Relaxed structures from a DFT study of a Ge dangling bond (backed by two Ge and one O) near the interface of GeO2 on Ge(001)

They can include metastable forms and reference structures, such as a clean host or a free molecule. Learned potentials proposed many of the starting structures, and made any amorphous part.

A reaction's end (Ge124H7O64, net moment 1 μB), relaxed in r2SCAN:
195
Lattice="11.3532 0 0 0 11.3532 0 0.4811 -0.3806 28.5721" pbc="T T T"
O 5.007 4.825 0.099
H 4.354 9.264 0.055
O 5.793 0.568 0.59
O 3.159 2.83 0.811
O 8.568 8.227 0.778
H 11.141 5.432 1.024
Ge 7.216 1.372 1.314
Ge 2.029 7.436 1.284
Ge 9.754 9.471 1.298
Ge 1.965 1.652 1.426
Ge 4.279 4.028 1.505
Ge 10.18 4.359 1.529
Ge 3.862 9.165 1.48
Ge 7.447 7.11 1.657
Ge 0.188 8.399 2.646
Ge 8.604 11.188 2.643
Ge 0.178 2.748 2.75
Ge 2.942 5.633 2.741
Ge 3.048 11.179 2.69
Ge 5.913 2.791 2.825
Ge 5.73 8.354 2.855
Ge 8.737 5.595 3.021
Ge 4.483 1.256 4.146
Ge 10.067 1.263 4.082
Ge 1.517 9.883 4.136
Ge 1.549 4.198 4.188
Ge 7.183 9.861 4.164
Ge 7.254 4.171 4.312
Ge 4.39 6.907 4.274
Ge 10.211 7.049 4.257
Ge 3.018 2.724 5.525
Ge 8.703 2.691 5.594
Ge 2.953 8.426 5.57
Ge 8.672 8.46 5.562
Ge 0.109 11.257 5.582
Ge 5.847 11.258 5.65
Ge 5.808 5.545 5.708
Ge 0.196 5.587 5.675
Ge 1.563 1.336 6.96
Ge 7.278 1.313 7.05
Ge 10.096 4.144 7.022
Ge 7.264 7.031 7.004
Ge 4.392 9.825 7.008
Ge 10.062 9.85 7.036
Ge 4.394 4.098 7.06
Ge 1.599 7.01 7.065
Ge 2.97 -0.087 8.389
Ge 0.175 2.74 8.429
Ge 8.662 5.587 8.403
Ge 5.831 8.422 8.432
Ge 11.489 8.416 8.443
Ge 8.671 -0.095 8.483
Ge 5.844 2.712 8.464
Ge 3.004 5.565 8.464
Ge 4.382 1.3 9.846
Ge 7.258 4.184 9.837
Ge 1.579 9.844 9.826
Ge 10.114 1.333 9.868
Ge 1.574 4.151 9.878
Ge 4.439 6.986 9.866
Ge 10.062 6.987 9.855
Ge 7.227 9.839 9.881
Ge 8.7 2.8 11.245
Ge 3.005 8.43 11.241
Ge 5.764 -0.117 11.279
Ge 11.539 -0.104 11.259
Ge 3.01 2.736 11.294
Ge 5.835 5.554 11.289
Ge 11.49 5.575 11.265
Ge 8.645 8.405 11.284
Ge 7.179 1.414 12.562
Ge 1.573 7.014 12.633
Ge 1.61 1.285 12.704
Ge 4.414 4.159 12.744
Ge 10.118 4.169 12.737
Ge 7.221 6.979 12.712
Ge 10.111 9.835 12.654
Ge 4.374 9.808 12.752
Ge 8.608 -0.013 13.861
Ge 11.581 2.717 14.113
Ge 2.943 5.608 14.091
Ge 8.686 5.615 14.124
Ge 11.558 8.411 14.096
Ge 2.983 -0.114 14.209
Ge 5.841 2.728 14.156
Ge 5.755 8.341 14.163
Ge 7.296 9.872 15.276
Ge 10.034 1.28 15.352
Ge 7.262 4.22 15.534
Ge 10.162 6.997 15.538
Ge 4.474 1.236 15.617
Ge 1.639 4.153 15.566
Ge 4.222 6.997 15.663
Ge 1.514 9.839 15.661
Ge 9.134 8.964 16.547
Ge 10.848 10.798 16.704
Ge 8.924 2.919 16.771
Ge 6.013 -0.217 16.86
Ge 3.356 2.995 16.929
Ge 5.611 5.408 16.896
Ge 11.351 5.359 16.994
Ge 2.897 8.508 17.222
O 10.092 4.148 17.27
O 4.868 3.845 17.382
H 6.883 0.645 17.773
O 8.328 8.822 18.142
O 3.069 5.474 18.185
O 6.348 6.373 18.21
O 10.81 0.222 18.319
O 8.47 2.162 18.319
O 2.542 2.42 18.41
Ge 4.693 9.735 18.354
H 2.494 6.201 18.498
O 1.878 7.68 18.536
H 3.493 5.095 18.977
O 3.962 11.084 19.245
O 10.596 7.603 19.434
O 6.899 3.987 19.646
O 5.41 8.702 19.621
Ge 6.3 7.203 19.748
Ge 9.089 8.491 19.673
Ge 8.342 2.998 19.837
Ge 0.854 8.162 19.883
O 1.01 9.892 19.912
Ge 10.951 10.926 19.921
Ge 2.647 2.88 20.085
O 9.792 3.909 20.129
O 3.993 4.012 20.228
O 7.881 7.526 20.466
O 9.549 9.997 20.458
O 1.265 3.802 20.593
Ge 5.611 4.38 20.767
Ge 4.001 0.186 20.914
O 11.318 0.913 20.947
O 5.589 6.116 20.95
O 2.85 1.483 21.098
O 8.102 1.888 21.167
O 5.628 0.697 21.312
Ge 11.041 3.905 21.341
O 1.273 7.606 21.485
O 3.541 10.176 21.883
O 10.897 5.476 22.037
Ge 6.629 1.873 22.116
O 5.942 3.49 22.231
O 5.714 8.383 22.59
Ge 11.187 1.158 22.679
O 10.727 2.84 22.687
Ge 0.441 6.747 22.784
Ge 4.447 9.465 23.186
O 10.016 0.035 23.259
O 3.405 2.819 23.573
O 10.463 7.573 23.619
O 1.262 0.975 23.675
O 7.037 1.473 23.745
O 7.731 6.409 23.726
Ge 6.141 7.162 23.8
O 1.725 6.24 23.864
H 3.951 3.496 23.991
O 4.698 6.124 23.984
O 3.248 8.607 24.119
O 5.045 10.812 24.13
Ge 2.116 2.211 24.577
Ge 9.269 6.728 24.62
Ge 3.201 6.915 24.556
Ge 6.58 0.062 24.659
O 7.943 10.316 24.658
Ge 9.532 -0.289 24.919
O 1.05 3.545 24.924
O 10.091 5.252 25.088
O 6.056 8.239 25.192
O 10.534 9.781 25.521
H 9.503 0.945 25.794
O 2.846 1.466 25.978
Ge 11.261 4.302 25.987
O 8.767 7.633 26.047
O 6.422 0.662 26.295
O 3.088 6.679 26.285
Ge 7.121 8.016 26.547
O 1.734 10.146 26.498
O 10.381 3.002 26.78
O 0.455 7.709 26.894
Ge 11.541 9.429 26.879
Ge 2.672 0.133 27.076
O 0.857 5.097 27.233
O 6.407 6.605 27.279
Ge 1.739 6.62 27.432
O 6.934 9.455 27.523
O 4.209 10.757 27.483
O 8.125 4.354 27.643
Ge 5.948 10.928 27.569
Ge 9.361 3.226 28.205
Ge 6.953 5.406 28.44
O 10.798 9.91 28.394
O 1.778 0.669 28.481
O 8.604 1.654 28.509

A reaction's end (Ge124H7O64, net moment 1 μB), relaxed in r2SCAN:
195
Lattice="11.3532 0 0 0 11.3532 0 0.4811 -0.3806 28.5721" pbc="T T T"
H 4.344 9.261 0.045
O 5.012 4.81 0.096
O 5.784 0.578 0.589
O 3.16 2.822 0.81
O 8.571 8.222 0.778
H 11.143 5.423 1.023
Ge 7.215 1.37 1.308
Ge 2.027 7.431 1.284
Ge 9.756 9.465 1.302
Ge 1.961 1.646 1.417
Ge 4.28 4.02 1.503
Ge 10.179 4.352 1.524
Ge 3.859 9.157 1.473
Ge 7.449 7.103 1.653
Ge 0.189 8.39 2.646
Ge 8.601 11.183 2.638
Ge 0.176 2.739 2.743
Ge 2.942 5.626 2.736
Ge 3.046 11.171 2.679
Ge 5.915 2.785 2.823
Ge 5.73 8.346 2.846
Ge 8.739 5.586 3.017
Ge 4.483 1.245 4.135
Ge 10.068 1.253 4.077
Ge 1.52 9.874 4.131
Ge 1.549 4.188 4.178
Ge 7.182 9.853 4.156
Ge 7.257 4.162 4.308
Ge 4.393 6.898 4.266
Ge 10.213 7.038 4.253
Ge 3.019 2.712 5.512
Ge 8.705 2.68 5.589
Ge 2.955 8.415 5.564
Ge 8.672 8.45 5.552
Ge 0.111 11.247 5.575
Ge 5.846 11.247 5.64
Ge 5.811 5.536 5.702
Ge 0.197 5.574 5.668
Ge 1.568 1.325 6.95
Ge 7.279 1.298 7.041
Ge 4.396 4.083 7.046
Ge 10.099 4.13 7.015
Ge 7.27 7.019 6.996
Ge 4.396 9.814 7
Ge 10.064 9.835 7.025
Ge 1.602 6.994 7.055
Ge 2.974 -0.099 8.38
Ge 0.18 2.725 8.419
Ge 8.666 5.574 8.396
Ge 5.835 8.409 8.423
Ge 11.492 8.399 8.43
Ge 8.673 -0.112 8.471
Ge 5.844 2.697 8.453
Ge 3.007 5.547 8.452
Ge 4.388 1.284 9.84
Ge 7.257 4.17 9.823
Ge 4.441 6.97 9.846
Ge 10.071 6.969 9.848
Ge 1.582 9.825 9.808
Ge 10.119 1.313 9.851
Ge 1.583 4.128 9.87
Ge 7.236 9.821 9.873
Ge 11.54 -0.129 11.241
Ge 8.696 2.774 11.223
Ge 3.012 8.417 11.223
Ge 5.771 -0.136 11.274
Ge 3.013 2.711 11.295
Ge 5.832 5.544 11.271
Ge 11.507 5.557 11.257
Ge 8.655 8.386 11.28
Ge 7.187 1.39 12.556
Ge 1.589 7.004 12.622
Ge 10.127 9.812 12.65
Ge 1.631 1.221 12.693
Ge 4.422 4.147 12.729
Ge 10.122 4.14 12.703
Ge 7.219 6.962 12.695
Ge 4.388 9.781 12.742
Ge 8.612 -0.044 13.859
Ge 11.557 2.634 14.065
Ge 5.833 2.713 14.146
Ge 2.967 5.607 14.085
Ge 8.688 5.589 14.084
Ge 11.579 8.395 14.096
Ge 3.003 -0.15 14.236
Ge 5.757 8.317 14.165
Ge 7.277 9.868 15.277
Ge 10.042 1.225 15.363
Ge 1.555 4.143 15.444
Ge 7.298 4.17 15.501
Ge 10.123 6.996 15.483
Ge 4.449 1.282 15.616
Ge 4.253 6.97 15.695
Ge 1.558 9.768 15.708
Ge 9.134 8.967 16.555
Ge 10.891 10.761 16.715
Ge 6.005 -0.167 16.85
Ge 8.933 2.875 16.767
Ge 11.274 5.327 16.852
Ge 5.719 5.405 16.881
Ge 3.115 3.728 17.301
O 4.897 3.846 17.311
O 10.066 4.111 17.29
Ge 2.953 8.443 17.317
H 6.931 0.673 17.728
O 2.805 5.404 17.864
H 0.391 5.814 18.199
O 6.378 6.404 18.21
O 8.376 8.791 18.16
O 10.857 0.207 18.316
O 8.482 2.159 18.335
Ge 4.744 9.753 18.362
O 2.518 2.574 18.507
H 2.995 5.565 18.797
O 2.114 7.711 18.763
O 3.981 11.09 19.248
O 10.706 7.695 19.437
O 6.894 3.994 19.631
O 5.531 8.757 19.621
Ge 9.167 8.513 19.69
Ge 8.35 3.022 19.84
Ge 6.382 7.236 19.754
Ge 10.982 10.963 19.942
Ge 0.958 8.224 19.964
O 1.06 9.963 20.007
O 9.801 3.935 20.146
Ge 2.655 2.951 20.213
O 3.977 4.114 20.247
O 7.971 7.523 20.475
O 9.567 10.041 20.46
O 1.282 3.849 20.782
Ge 5.614 4.424 20.757
Ge 4.019 0.197 20.914
O 11.288 0.984 20.948
O 5.659 6.158 20.956
O 2.873 1.495 21.128
O 8.107 1.922 21.178
O 5.642 0.714 21.316
Ge 11.005 3.948 21.406
O 1.276 7.667 21.587
O 3.557 10.183 21.878
Ge 6.628 1.906 22.116
O 10.852 5.53 22.079
O 5.937 3.52 22.218
O 5.718 8.397 22.604
Ge 11.156 1.197 22.686
O 10.653 2.868 22.732
Ge 0.423 6.78 22.838
Ge 4.447 9.477 23.192
O 10.019 0.035 23.261
O 3.405 2.849 23.571
O 1.248 1.014 23.659
O 7.023 1.503 23.75
O 7.72 6.413 23.75
O 10.448 7.607 23.675
Ge 6.131 7.168 23.809
O 1.699 6.254 23.923
H 3.942 3.534 23.988
O 4.683 6.135 23.987
O 3.245 8.62 24.125
O 5.036 10.828 24.137
Ge 2.112 2.234 24.569
Ge 9.252 6.739 24.648
Ge 3.193 6.932 24.572
Ge 6.571 0.087 24.657
O 7.93 10.335 24.654
Ge 9.52 -0.275 24.919
O 1.052 3.569 24.924
O 10.077 5.261 25.107
O 6.039 8.242 25.205
O 10.505 9.795 25.547
H 9.49 0.967 25.784
O 2.844 1.475 25.963
Ge 11.259 4.315 25.991
O 8.748 7.637 26.078
O 6.415 0.677 26.298
O 3.097 6.704 26.304
O 1.722 10.161 26.483
Ge 7.1 8.02 26.563
O 10.388 3.005 26.78
O 0.453 7.721 26.901
Ge 11.536 9.441 26.884
Ge 2.664 0.145 27.062
O 0.857 5.107 27.238
O 6.388 6.609 27.297
Ge 1.737 6.631 27.437
O 6.92 9.465 27.531
O 4.198 10.768 27.483
O 8.126 4.356 27.635
Ge 5.937 10.941 27.567
Ge 9.36 3.225 28.199
Ge 6.952 5.401 28.438
O 10.809 9.915 28.409
O 1.77 0.681 28.467
O 8.602 1.653 28.503

A reaction's end (Ge124H7O64, net moment 1 μB), relaxed in r2SCAN:
195
Lattice="11.3532 0 0 0 11.3532 0 0.4811 -0.3806 28.5721" pbc="T T T"
O 4.979 4.81 0.114
H 4.308 9.294 0.061
O 5.751 0.565 0.561
O 3.128 2.817 0.825
O 8.55 8.22 0.78
H 11.1 5.42 1.004
Ge 7.175 1.358 1.302
Ge 2.01 7.421 1.281
Ge 9.739 9.451 1.33
Ge 1.944 1.638 1.459
Ge 4.247 4.016 1.522
Ge 10.142 4.35 1.524
Ge 3.828 9.16 1.49
Ge 7.422 7.107 1.659
Ge 8.57 11.182 2.642
Ge 0.169 8.374 2.663
Ge 3.03 11.17 2.713
Ge 0.143 2.746 2.752
Ge 5.883 2.775 2.833
Ge 2.912 5.625 2.754
Ge 5.704 8.355 2.851
Ge 8.708 5.588 3.024
Ge 10.031 1.259 4.086
Ge 1.489 9.873 4.149
Ge 4.452 1.25 4.167
Ge 1.511 4.192 4.194
Ge 7.15 9.859 4.168
Ge 7.221 4.165 4.316
Ge 4.365 6.908 4.276
Ge 10.18 7.037 4.272
Ge 2.987 2.73 5.529
Ge 8.674 2.692 5.597
Ge 2.929 8.424 5.578
Ge 8.643 8.464 5.564
Ge 11.431 11.258 5.584
Ge 5.778 5.547 5.713
Ge 0.168 5.583 5.689
Ge 5.824 11.257 5.662
Ge 1.528 1.34 6.967
Ge 10.061 4.144 7.032
Ge 7.232 7.037 7.01
Ge 4.365 9.828 7.018
Ge 10.027 9.854 7.042
Ge 7.25 1.318 7.06
Ge 4.352 4.107 7.067
Ge 1.571 7.013 7.075
Ge 2.944 -0.076 8.391
Ge 11.494 2.745 8.439
Ge 8.636 5.601 8.407
Ge 5.804 8.43 8.445
Ge 11.468 8.431 8.44
Ge 8.647 -0.083 8.493
Ge 5.815 2.731 8.458
Ge 2.98 5.584 8.481
Ge 4.359 1.318 9.842
Ge 7.221 4.204 9.835
Ge 1.553 9.857 9.83
Ge 10.079 1.345 9.893
Ge 1.535 4.164 9.884
Ge 4.407 7.01 9.892
Ge 10.042 7.003 9.854
Ge 7.2 9.855 9.894
Ge 8.66 2.833 11.249
Ge 5.745 -0.081 11.285
Ge 11.523 -0.092 11.265
Ge 2.978 2.747 11.285
Ge 5.817 5.578 11.296
Ge 11.465 5.603 11.275
Ge 8.633 8.422 11.287
Ge 2.989 8.482 11.265
Ge 7.147 1.446 12.587
Ge 1.544 7.052 12.64
Ge 1.6 1.287 12.713
Ge 4.37 4.184 12.723
Ge 10.065 4.209 12.742
Ge 7.206 7.007 12.721
Ge 10.093 9.85 12.664
Ge 4.35 9.881 12.781
Ge 8.609 0.023 13.861
Ge 11.538 2.728 14.057
Ge 2.952 5.667 14.073
Ge 5.768 8.418 14.137
Ge 11.55 8.451 14.119
Ge 5.762 2.762 14.16
Ge 8.645 5.644 14.171
Ge 2.965 -0.058 14.291
Ge 7.283 9.939 15.285
Ge 10.049 1.291 15.357
Ge 1.651 4.128 15.467
Ge 7.171 4.221 15.541
Ge 4.257 7.082 15.61
Ge 10.083 7.114 15.579
Ge 4.458 1.308 15.735
Ge 1.52 9.833 15.717
Ge 9.121 9.098 16.6
Ge 8.84 2.9 16.708
Ge 11.269 5.288 16.726
Ge 10.896 10.858 16.764
Ge 6.003 -0.197 16.903
Ge 5.622 5.546 16.9
Ge 3.307 3.136 17.025
O 9.91 4.249 17.15
Ge 2.906 8.431 17.245
O 4.496 4.337 17.578
H 6.876 0.613 17.86
O 6.372 6.486 18.218
O 8.334 8.951 18.2
O 8.51 2.184 18.307
O 10.916 0.253 18.398
O 2.001 7.376 18.447
Ge 4.68 9.724 18.367
O 2.297 2.96 18.54
H 1.19 4.344 18.599
O 0.489 5.053 18.593
H 11.044 4.628 19.027
O 3.992 -0.221 19.218
O 10.602 7.515 19.226
Ge 9.176 8.476 19.65
O 1.131 9.672 19.644
O 7.052 4.09 19.672
Ge 0.904 7.934 19.71
O 5.463 8.774 19.666
Ge 8.444 3.022 19.822
Ge 6.357 7.277 19.782
Ge 11.164 10.796 19.918
O 10.027 3.78 20.095
Ge 2.752 3.027 20.254
O 4.117 4.085 20.3
O 7.964 7.542 20.465
O 9.772 9.885 20.507
Ge 5.734 4.446 20.797
Ge 4.101 0.216 20.892
O 11.632 0.686 21.02
O 1.393 3.824 20.996
O 5.71 6.175 21.003
O 2.979 1.531 21.079
O 8.197 1.923 21.151
O 5.733 0.73 21.26
O 1.157 7.468 21.377
Ge 11.085 3.81 21.527
O 3.59 10.217 21.848
Ge 6.721 1.894 22.105
O 6.076 3.522 22.238
O 10.782 5.368 22.19
O 5.725 8.411 22.573
Ge 11.315 0.991 22.711
O 10.648 2.614 22.693
Ge 11.729 6.712 22.766
Ge 4.457 9.486 23.17
O 10.171 -0.167 23.265
O 3.444 2.878 23.64
O 10.419 7.569 23.597
O 1.39 0.959 23.707
O 7.11 1.458 23.725
O 7.704 6.394 23.689
O 1.696 6.261 23.822
Ge 6.119 7.155 23.76
O 4.662 6.133 23.914
H 3.95 3.591 24.049
O 3.231 8.624 24.065
O 5.056 10.844 24.096
Ge 3.176 6.931 24.513
Ge 6.602 0.059 24.64
Ge 2.14 2.254 24.62
Ge 9.228 6.713 24.605
O 7.943 10.291 24.599
O 0.973 3.531 24.852
Ge 9.543 10.999 24.9
O 10.053 5.243 25.081
O 6.014 8.21 25.169
O 10.422 9.701 25.628
H 9.52 0.939 25.688
Ge 11.227 4.291 25.972
O 8.706 7.581 26.041
O 2.82 1.565 26.07
O 3.08 6.668 26.235
O 6.441 0.649 26.274
O 1.652 10.252 26.418
Ge 7.066 7.986 26.538
O 10.349 2.995 26.771
O 0.493 7.718 26.875
Ge 11.542 9.429 26.912
Ge 2.648 0.159 27.082
O 0.856 5.08 27.189
O 6.346 6.593 27.291
Ge 1.748 6.598 27.415
O 4.188 10.738 27.39
O 6.902 9.443 27.49
Ge 5.922 10.919 27.541
O 8.086 4.348 27.632
Ge 9.323 3.221 28.198
Ge 6.92 5.397 28.446
O 1.775 0.615 28.521
O 8.567 1.648 28.501
O 10.853 9.889 28.454

A reaction's end (Ge124H7O64, net moment 1 μB), relaxed in r2SCAN:
195
Lattice="11.3532 0 0 0 11.3532 0 0.4811 -0.3806 28.5721" pbc="T T T"
H 4.275 9.341 0.035
O 4.966 4.901 0.138
O 10.754 10.154 0.077
O 5.77 0.518 0.535
O 3.153 2.846 0.831
O 8.621 8.251 0.77
H 11.109 5.42 0.976
Ge 7.17 1.33 1.297
Ge 1.984 7.453 1.257
Ge 1.963 1.667 1.448
Ge 9.81 9.448 1.399
Ge 4.26 4.057 1.527
Ge 10.151 4.366 1.528
Ge 3.82 9.189 1.471
Ge 7.457 7.147 1.616
Ge 8.587 11.194 2.648
Ge 2.907 5.661 2.74
Ge 0.187 8.363 2.737
Ge 3.027 11.191 2.712
Ge 0.159 2.769 2.751
Ge 5.894 2.786 2.813
Ge 5.719 8.38 2.816
Ge 8.717 5.621 3.012
Ge 10.046 1.285 4.084
Ge 4.464 1.272 4.157
Ge 1.52 4.223 4.191
Ge 1.509 9.896 4.169
Ge 7.162 9.871 4.162
Ge 7.234 4.185 4.295
Ge 4.378 6.941 4.253
Ge 10.185 7.031 4.309
Ge 2.996 2.755 5.514
Ge 11.441 -0.071 5.59
Ge 8.686 2.72 5.593
Ge 2.956 8.452 5.584
Ge 8.647 8.479 5.571
Ge 0.179 5.587 5.716
Ge 5.787 5.571 5.693
Ge 5.836 11.277 5.656
Ge 1.544 1.373 6.96
Ge 4.356 4.138 7.049
Ge 7.235 7.058 7.01
Ge 4.38 9.856 7.027
Ge 10.033 9.881 7.04
Ge 7.26 1.346 7.051
Ge 10.066 4.159 7.05
Ge 1.586 7.045 7.073
Ge 2.953 -0.043 8.393
Ge 0.155 2.763 8.445
Ge 5.81 2.757 8.442
Ge 8.638 5.628 8.415
Ge 11.476 8.462 8.442
Ge 8.654 -0.054 8.491
Ge 2.99 5.612 8.477
Ge 5.812 8.454 8.452
Ge 4.372 1.347 9.848
Ge 7.199 4.234 9.82
Ge 1.549 9.905 9.83
Ge 10.091 1.37 9.89
Ge 1.545 4.199 9.88
Ge 4.409 7.039 9.897
Ge 10.053 7.035 9.856
Ge 7.209 9.886 9.892
Ge 8.652 2.867 11.21
Ge 5.761 -0.052 11.297
Ge 11.516 -0.061 11.289
Ge 2.986 2.785 11.281
Ge 5.813 5.605 11.307
Ge 11.475 5.629 11.28
Ge 2.983 8.521 11.254
Ge 8.642 8.459 11.285
Ge 7.191 1.476 12.579
Ge 1.548 7.096 12.638
Ge 1.597 1.353 12.713
Ge 4.371 4.202 12.742
Ge 10.031 4.244 12.711
Ge 7.222 7.038 12.711
Ge 10.085 9.878 12.688
Ge 4.355 9.906 12.776
Ge 8.618 0.061 13.909
Ge 11.466 2.764 14.038
Ge 5.827 2.799 14.149
Ge 2.965 5.727 14.072
Ge 5.779 8.432 14.129
Ge 11.519 8.453 14.135
Ge 8.669 5.701 14.175
Ge 2.955 -0.022 14.266
Ge 1.374 4.385 15.347
Ge 7.273 9.957 15.298
Ge 10.062 1.322 15.427
Ge 4.578 1.254 15.648
Ge 7.224 4.271 15.55
Ge 4.295 7.103 15.624
Ge 10.055 7.154 15.652
Ge 1.506 9.875 15.659
H 2.46 3.584 16.318
Ge 9.095 9.168 16.646
Ge 8.876 2.954 16.755
Ge 10.94 10.873 16.825
Ge 11.211 5.422 16.939
Ge 5.967 11.088 16.948
Ge 5.702 5.589 16.951
Ge 2.854 8.446 17.149
Ge 3.707 2.964 17.241
O 9.966 4.228 17.314
O 4.697 4.339 17.748
H 6.816 0.6 17.878
O 1.874 7.213 18.018
O 6.471 6.564 18.229
O 8.241 9.196 18.227
O 8.478 2.171 18.303
Ge 4.54 9.72 18.414
O 11.169 0.129 18.493
O 2.766 2.449 18.633
O 0.377 5.495 18.711
O 10.338 7.575 18.983
H 11.015 5.008 19.177
O 3.851 -0.256 19.302
Ge 0.717 7.444 19.388
O 1.155 9.198 19.482
O 6.934 4.029 19.619
Ge 9.095 8.619 19.642
O 5.306 8.73 19.68
Ge 8.363 3.01 19.823
Ge 6.329 7.323 19.812
Ge 11.434 10.492 19.921
O 9.883 3.824 20.186
Ge 2.803 2.993 20.296
O 3.953 4.293 20.392
O 7.888 7.733 20.513
O 9.89 9.886 20.541
O 1.267 3.63 20.755
Ge 5.645 4.449 20.762
Ge 4.068 0.189 20.969
O 5.769 6.169 21.021
O 0.832 0.152 21.111
O 8.117 1.886 21.125
O 0.932 7.016 21.093
O 5.756 0.559 21.292
O 3.204 1.654 21.319
Ge 11.05 3.557 21.49
O 3.534 10.214 21.943
Ge 6.645 1.849 22.07
O 5.956 3.458 22.161
O 10.708 2.15 22.434
O 10.863 4.952 22.485
O 5.68 8.39 22.539
Ge 11.701 6.472 22.65
Ge 11.648 0.688 22.682
Ge 4.46 9.476 23.217
O 10.639 10.828 23.398
O 10.41 7.387 23.465
O 7.669 6.32 23.622
O 1.659 0.986 23.713
O 7.034 1.52 23.718
O 3.449 3.146 23.738
O 1.725 6.247 23.704
Ge 6.105 7.118 23.695
O 4.653 6.101 23.89
O 3.251 8.611 24.134
O 5.105 10.807 24.149
H 3.968 3.812 24.204
O 8.048 10.359 24.418
Ge 9.2 6.629 24.52
Ge 3.162 6.899 24.47
Ge 6.667 0.064 24.599
Ge 2.2 2.355 24.651
Ge 9.636 -0.304 24.826
O 0.856 3.461 24.831
O 6.047 8.194 25.097
O 9.905 5.167 25.166
H 9.563 1.14 25.279
O 8.739 7.621 25.899
Ge 11.172 4.271 25.969
O 2.885 1.698 26.12
O 10.171 9.976 26.084
O 3.053 6.568 26.186
O 6.567 0.6 26.262
O 1.609 10.416 26.33
Ge 7.109 7.971 26.453
O 0.565 7.83 26.686
O 10.371 2.962 26.825
Ge 2.684 0.236 27.045
Ge 11.588 9.525 26.953
O 0.773 5.147 27.155
O 6.427 6.547 27.188
Ge 1.705 6.646 27.34
O 4.211 10.771 27.327
O 6.885 9.385 27.458
Ge 5.954 10.892 27.498
O 8.06 4.27 27.674
Ge 9.331 3.184 28.23
Ge 6.946 5.412 28.419
O 1.821 0.646 28.507
O 8.613 1.596 28.528
